Relaxed structures from a DFT study of Co on Se's site in free-standing monolayer 2H-WSe2

They can include metastable forms and reference structures, such as a clean host or a free molecule. Learned potentials proposed many of the starting structures, and made any amorphous part.

A slab (CoSe71W36, net moment 1 μB), relaxed in rev-vdW-DF2:
108
Lattice="19.8263 0 0 -9.9132 17.1701 0 0 0 19" pbc="T T F"
Se -0.002 1.906 7.744
Se 3.31 1.912 7.826
Se 16.514 1.913 7.825
Se -1.663 4.786 7.804
Se 1.659 4.772 7.827
Se -8.251 16.198 7.803
Se 8.26 16.207 7.824
Se 6.609 1.911 7.881
Se 9.913 1.91 7.895
Se 13.216 1.911 7.882
Se 4.955 4.768 7.881
Se 8.258 4.769 7.895
Se 11.561 4.769 7.892
Se 14.864 4.771 7.874
Se -3.31 7.634 7.873
Se 0.001 7.642 7.865
Se 3.308 7.63 7.881
Se 6.607 7.629 7.895
Se 9.91 7.629 7.896
Se 13.214 7.631 7.888
Se -4.958 10.492 7.886
Se -1.651 10.497 7.88
Se 1.657 10.497 7.885
Se 4.958 10.491 7.895
Se 8.258 10.489 7.892
Se 11.564 10.489 7.887
Se -6.609 13.348 7.873
Se 9.912 13.349 7.874
Se -3.3 13.353 7.88
Se 0.004 13.357 7.889
Se 3.308 13.356 7.889
Se 6.611 13.351 7.882
Se -4.947 16.212 7.865
Se -1.647 16.218 7.885
Se 1.655 16.219 7.889
Se 4.957 16.216 7.88
W 0.024 0.027 9.459
W 3.284 0.003 9.514
W 16.552 0.018 9.526
W 1.595 2.829 9.472
W -1.615 2.867 9.461
W 4.936 2.853 9.549
W 14.887 2.86 9.547
W -3.292 5.713 9.54
W -0.008 5.704 9.514
W 3.287 5.71 9.548
W -8.263 14.324 9.54
W 8.268 14.324 9.547
W 6.605 0.002 9.558
W 9.915 0 9.572
W 13.225 0.007 9.565
W 8.254 2.86 9.574
W 11.571 2.862 9.573
W 6.602 5.719 9.572
W 9.911 5.721 9.577
W 13.219 5.723 9.566
W -4.955 8.581 9.565
W -1.653 8.582 9.553
W 1.652 8.58 9.558
W 4.952 8.58 9.573
W 8.258 8.584 9.577
W 11.565 8.585 9.573
W -3.303 11.447 9.564
W 0.001 11.445 9.566
W 3.306 11.448 9.572
W 9.913 11.448 9.566
W -6.611 11.45 9.565
W 6.612 11.452 9.573
W -4.96 14.309 9.553
W -1.653 14.31 9.566
W 1.658 14.312 9.57
W 4.966 14.312 9.565
Co -0.018 1.894 11.071
Se 3.221 1.895 11.197
Se 6.583 1.906 11.242
Se 13.243 1.913 11.244
Se 16.603 1.92 11.201
Se -1.618 4.719 11.202
Se 1.6 4.705 11.196
Se 4.932 4.756 11.237
Se 14.887 4.765 11.231
Se -3.294 7.613 11.234
Se -0.004 7.603 11.219
Se 3.29 7.61 11.242
Se 13.223 7.629 11.249
Se -4.956 10.493 11.244
Se -1.652 10.485 11.242
Se 1.651 10.485 11.246
Se 11.566 10.498 11.249
Se -6.62 13.372 11.234
Se -3.311 13.359 11.242
Se 0 13.355 11.247
Se 6.626 13.374 11.244
Se 9.918 13.372 11.231
Se -4.983 16.227 11.219
Se -1.66 16.219 11.246
Se 4.991 16.236 11.227
Se -8.288 16.272 11.201
Se 8.312 16.28 11.2
Se 9.913 1.908 11.253
Se 8.253 4.766 11.256
Se 11.571 4.769 11.254
Se 6.602 7.626 11.256
Se 9.913 7.631 11.256
Se 4.957 10.493 11.252
Se 8.263 10.498 11.253
Se 3.314 13.361 11.25
Se 1.662 16.221 11.25

A slab (CoSe71W36, charge -1, net moment 2 μB), relaxed in rev-vdW-DF2:
108
Lattice="19.8263 0 0 -9.9132 17.1701 0 0 0 19" pbc="T T F"
Se -1.671 4.867 7.739
Se -8.186 16.15 7.739
Se -0.035 1.888 7.768
Se 16.511 1.917 7.832
Se -3.313 7.666 7.846
Se -6.583 13.329 7.846
Se 8.263 16.203 7.832
Se 3.266 1.911 7.863
Se 6.591 1.911 7.891
Se 9.906 1.912 7.901
Se 13.216 1.915 7.885
Se 1.636 4.735 7.862
Se 4.929 4.754 7.904
Se 8.238 4.762 7.904
Se 11.548 4.766 7.889
Se 14.853 4.778 7.855
Se 3.298 7.615 7.89
Se 6.591 7.615 7.904
Se 9.895 7.621 7.892
Se 13.206 7.634 7.869
Se 0.011 7.66 7.852
Se -4.948 10.498 7.861
Se -1.637 10.513 7.863
Se 1.668 10.505 7.884
Se 4.957 10.485 7.901
Se 8.249 10.479 7.889
Se 11.562 10.481 7.869
Se 6.614 13.349 7.884
Se 9.912 13.336 7.855
Se -3.279 13.358 7.863
Se 0.022 13.368 7.885
Se 3.322 13.364 7.896
Se -4.926 16.211 7.852
Se -1.634 16.224 7.884
Se 1.669 16.227 7.896
Se 4.979 16.229 7.897
W -1.655 3.003 9.428
W -9.792 17.097 9.427
W 16.57 0.028 9.543
W 1.531 2.792 9.534
W 14.884 2.876 9.539
W -0.039 5.733 9.506
W 13.212 5.731 9.55
W -3.299 5.751 9.508
W -4.959 8.595 9.542
W -1.652 8.601 9.533
W -6.602 11.44 9.542
W 9.917 11.438 9.55
W -3.295 11.453 9.545
W -8.235 14.299 9.508
W -4.942 14.301 9.533
W 8.28 14.313 9.539
W -6.62 17.131 9.506
W 9.923 0.002 9.576
W 13.236 0.014 9.573
W 4.917 2.836 9.566
W 8.243 2.854 9.581
W 11.568 2.863 9.574
W 3.263 5.702 9.566
W 6.584 5.709 9.585
W 9.9 5.717 9.576
W 1.651 8.591 9.558
W 4.941 8.574 9.581
W 8.249 8.577 9.576
W 11.56 8.582 9.557
W 6.612 11.448 9.574
W 0.009 11.455 9.559
W 3.311 11.454 9.576
W -1.64 14.312 9.559
W 1.669 14.318 9.575
W 4.978 14.318 9.573
W -3.3 17.166 9.558
Co -0.299 1.735 10.912
Se 3.195 1.859 11.209
Se 13.251 1.926 11.245
Se 16.618 1.964 11.199
Se 1.556 4.699 11.209
Se -1.648 4.79 11.204
Se 11.571 4.775 11.247
Se 14.888 4.789 11.209
Se -3.301 7.637 11.211
Se -0.012 7.624 11.211
Se 9.912 7.63 11.249
Se 13.223 7.636 11.231
Se -4.95 10.497 11.224
Se -1.65 10.495 11.228
Se 1.652 10.494 11.246
Se 8.269 10.495 11.247
Se 11.572 10.495 11.231
Se -6.602 13.354 11.211
Se -3.301 13.356 11.228
Se 0.008 13.359 11.244
Se 6.641 13.374 11.245
Se 9.939 13.361 11.209
Se -8.241 16.21 11.204
Se -4.969 16.209 11.211
Se -1.651 16.215 11.246
Se 5.006 16.245 11.236
Se 8.358 16.271 11.199
Se 6.574 1.893 11.25
Se 9.912 1.909 11.256
Se 4.908 4.742 11.251
Se 8.245 4.762 11.261
Se 3.275 7.609 11.25
Se 6.594 7.621 11.261
Se 4.958 10.491 11.256
Se 3.324 13.366 11.255
Se 1.672 16.227 11.256

A slab (CoSe71W36, charge -2, net moment 3 μB), relaxed in rev-vdW-DF2:
108
Lattice="19.8263 0 0 -9.9132 17.1701 0 0 0 19" pbc="T T F"
Se -0.009 1.903 7.77
Se 3.315 1.896 7.808
Se 16.502 1.901 7.801
Se -1.662 4.817 7.77
Se 1.647 4.783 7.809
Se 14.864 4.771 7.85
Se -3.309 7.643 7.847
Se 0.001 7.653 7.834
Se -6.601 13.345 7.847
Se -8.224 16.184 7.77
Se -4.937 16.206 7.833
Se 8.246 16.204 7.802
Se 6.609 1.906 7.859
Se 9.912 1.908 7.87
Se 13.213 1.907 7.858
Se 4.947 4.764 7.862
Se 8.254 4.766 7.875
Se 11.56 4.767 7.871
Se 3.303 7.632 7.858
Se 6.603 7.627 7.875
Se 9.907 7.628 7.876
Se 13.214 7.632 7.865
Se -4.955 10.494 7.859
Se -1.649 10.503 7.852
Se 1.657 10.502 7.86
Se 4.956 10.491 7.87
Se 8.256 10.49 7.871
Se 11.564 10.49 7.865
Se -3.294 13.352 7.852
Se 0.006 13.358 7.863
Se 3.306 13.356 7.864
Se 6.606 13.352 7.858
Se 9.911 13.35 7.85
Se -1.641 16.216 7.859
Se 1.654 16.217 7.863
Se 4.953 16.214 7.85
W -1.666 2.915 9.44
W -9.871 17.135 9.441
W 9.918 -0.002 9.547
W 16.533 0.008 9.506
W 1.627 2.845 9.467
W 4.937 2.841 9.524
W 11.566 2.858 9.549
W 14.881 2.854 9.52
W -3.29 5.727 9.512
W -0.017 5.733 9.494
W 3.277 5.717 9.524
W 6.596 5.716 9.549
W 13.221 5.722 9.539
W -4.955 8.588 9.539
W -1.648 8.595 9.526
W 1.647 8.592 9.532
W 11.566 8.585 9.549
W -6.605 11.447 9.539
W -3.299 11.45 9.537
W 0.001 11.449 9.539
W 6.606 11.45 9.549
W 3.305 11.451 9.547
W 9.914 11.45 9.54
W -8.251 14.32 9.512
W -4.946 14.307 9.525
W -1.65 14.309 9.539
W 1.657 14.311 9.544
W 4.957 14.313 9.539
W 8.26 14.322 9.52
W -6.607 17.15 9.493
W -3.301 17.162 9.532
W 3.309 17.168 9.539
W 8.256 2.855 9.55
W 9.909 5.718 9.554
W 4.948 8.584 9.55
W 8.255 8.584 9.554
Co -0.048 1.88 10.96
Se 3.228 1.882 11.179
Se 6.584 1.898 11.217
Se 9.913 1.905 11.228
Se 13.241 1.908 11.218
Se 16.595 1.92 11.182
Se -1.625 4.742 11.188
Se 1.592 4.714 11.178
Se 4.921 4.749 11.206
Se 8.249 4.763 11.23
Se 11.573 4.767 11.226
Se 14.892 4.763 11.197
Se -3.292 7.622 11.206
Se -0.005 7.619 11.197
Se 3.284 7.615 11.217
Se 6.597 7.624 11.23
Se 9.912 7.631 11.23
Se 13.225 7.628 11.222
Se -4.952 10.495 11.218
Se -1.651 10.491 11.217
Se 1.65 10.491 11.221
Se 4.954 10.494 11.229
Se 8.263 10.501 11.226
Se 11.567 10.5 11.222
Se -6.61 13.37 11.206
Se -3.305 13.356 11.217
Se 0.001 13.355 11.22
Se 3.311 13.361 11.225
Se 6.621 13.375 11.218
Se 9.919 13.378 11.197
Se -4.969 16.217 11.197
Se -1.654 16.216 11.221
Se 1.661 16.219 11.225
Se 4.982 16.231 11.206
Se -8.27 16.254 11.189
Se 8.309 16.275 11.181
